Relaxed structures from a DFT study of gaseous IrF3; name: iridium trifluoride

They can include metastable forms and fragments. An ion may have rearranged or come apart. Learned potentials proposed many of the starting structures.

The neutral form of IrF3 (3 F and 1 Ir atoms, triplet), relaxed in ωB97X-D3(BJ):
4
pbc="F F F"
Ir -0.006 -0.333 0.039
F 1.017 -0.778 -1.423
F 0.028 1.506 -0.174
F -1.039 -0.395 1.558

The cation of IrF3 (3 F and 1 Ir atoms, charge +1, doublet), relaxed in ωB97X-D3(BJ):
4
pbc="F F F"
Ir 0.001 0 0.001
F 0.651 -1.026 -1.308
F 0.401 1.738 0.053
F -1.053 -0.712 1.254

The anion of IrF3 (3 F and 1 Ir atoms, charge -1, quartet), relaxed in ωB97X-D3(BJ):
4
pbc="F F F"
Ir -0.248 0.051 -0.329
F 1.04 -0.449 -1.64
F -1.785 0.601 0.652
F 0.993 -0.203 1.317
